Relaxed structures: Pm-3m HoHg(110) on P-4m2 HgCdTe2(112) [zincblende (110)]

3 cells of HoHg(110) on 1 of HgCdTe2(112), with [1-11] along [1-10]; the film is strained by +3.1% and +2.8% in the plane and −2.3% along its normal. The learned potential PET-MAD placed the film on the substrate, for up to three pairs of terminations. DFT then relaxed up to 6 Å on each side of the interface, with the rest of the substrate held and the rest of the film rigid, and the same atoms of each slab alone.

The interface (10 Cd, 25 Hg, 15 Ho and 20 Te atoms), relaxed in r2SCAN+rVV10:
70
Lattice="6.518 0 0 0 9.2441 0 0 0 48" pbc="T T F"
Te 4.772 6.883 7.039
Te 4.724 2.278 7.084
Cd 6.079 4.57 7.884
Hg 6.069 9.223 7.858
Cd 3.315 2.249 9.523
Hg 3.407 6.884 9.479
Te 1.703 4.575 9.636
Te 1.679 9.176 9.634
Te 4.888 2.227 11.901
Hg 0 4.543 11.906
Te 4.888 6.859 11.911
Cd 0 9.165 11.906
Hg 3.259 2.245 14.217
Te 1.629 4.561 14.222
Cd 3.259 6.867 14.217
Te 1.629 9.173 14.212
Te 4.888 2.263 16.533
Cd 0 4.569 16.528
Te 4.888 6.875 16.523
Hg 0 9.191 16.528
Cd 3.259 2.272 18.839
Te 1.629 4.578 18.834
Hg 3.259 6.894 18.839
Te 1.629 9.21 18.844
Te 4.888 2.28 21.145
Hg 0 4.596 21.15
Cd 0 9.218 21.15
Te 4.888 6.912 21.155
Hg 3.259 2.298 23.461
Te 1.629 4.614 23.466
Cd 3.259 6.92 23.461
Te 1.629 9.226 23.456
Hg 6.35 0.035 25.608
Te 4.954 6.84 25.673
Te 4.813 2.363 25.82
Cd 0.125 4.563 25.878
Te 1.753 4.507 28.271
Te 0.907 0.187 28.357
Cd 3.63 1.848 28.365
Hg 4.109 7.168 28.38
Ho 1.102 2.426 30.449
Ho 5.475 8.628 30.618
Ho 3.322 5.476 30.716
Hg 4.441 2.424 30.944
Hg 0.026 5.549 30.862
Hg 2.214 8.506 30.972
Hg 2.16 3.864 33.103
Hg 0.054 0.894 33.16
Ho 3.266 0.874 33.288
Ho 5.505 3.934 33.256
Ho 1.104 7.01 33.275
Hg 4.39 7.029 33.288
Ho 1.136 2.404 35.731
Hg 4.395 2.404 35.731
Hg 0.049 5.486 35.731
Ho 3.308 5.486 35.731
Hg 2.222 8.567 35.731
Ho 5.481 8.567 35.731
Hg 0.041 0.859 38.287
Ho 3.317 0.871 38.291
Hg 2.214 3.941 38.287
Ho 5.49 3.952 38.291
Ho 1.145 7.034 38.291
Hg 4.387 7.022 38.287
Ho 1.136 2.402 40.812
Hg 4.395 2.402 40.836
Hg 0.05 5.483 40.836
Ho 3.309 5.484 40.812
Hg 2.223 8.565 40.836
Ho 5.481 8.565 40.812

The strained slab of Pm-3m HoHg(110) alone (15 Hg and 15 Ho atoms), relaxed in r2SCAN+rVV10:
30
Lattice="6.518 0 0 0 9.2441 0 0 0 24" pbc="T T F"
Ho 1.121 2.396 7.063
Hg 4.38 2.396 7.072
Hg 0.035 5.478 7.072
Ho 3.294 5.478 7.063
Hg 2.207 8.559 7.072
Ho 5.466 8.559 7.063
Hg 0.035 0.856 9.485
Ho 3.293 0.856 9.531
Hg 2.207 3.938 9.485
Ho 5.466 3.937 9.531
Ho 1.121 7.018 9.531
Hg 4.38 7.019 9.485
Ho 1.121 2.395 12.02
Hg 4.38 2.395 12.02
Hg 0.035 5.477 12.02
Ho 3.294 5.477 12.02
Hg 2.207 8.558 12.02
Ho 5.466 8.558 12.02
Hg 0.026 0.851 14.577
Ho 3.303 0.862 14.58
Hg 2.199 3.932 14.577
Ho 5.475 3.944 14.58
Ho 1.13 7.025 14.58
Hg 4.372 7.013 14.577
Ho 1.121 2.394 17.101
Hg 4.38 2.393 17.125
Hg 0.035 5.474 17.125
Ho 3.294 5.475 17.101
Hg 2.208 8.556 17.125
Ho 5.466 8.556 17.101
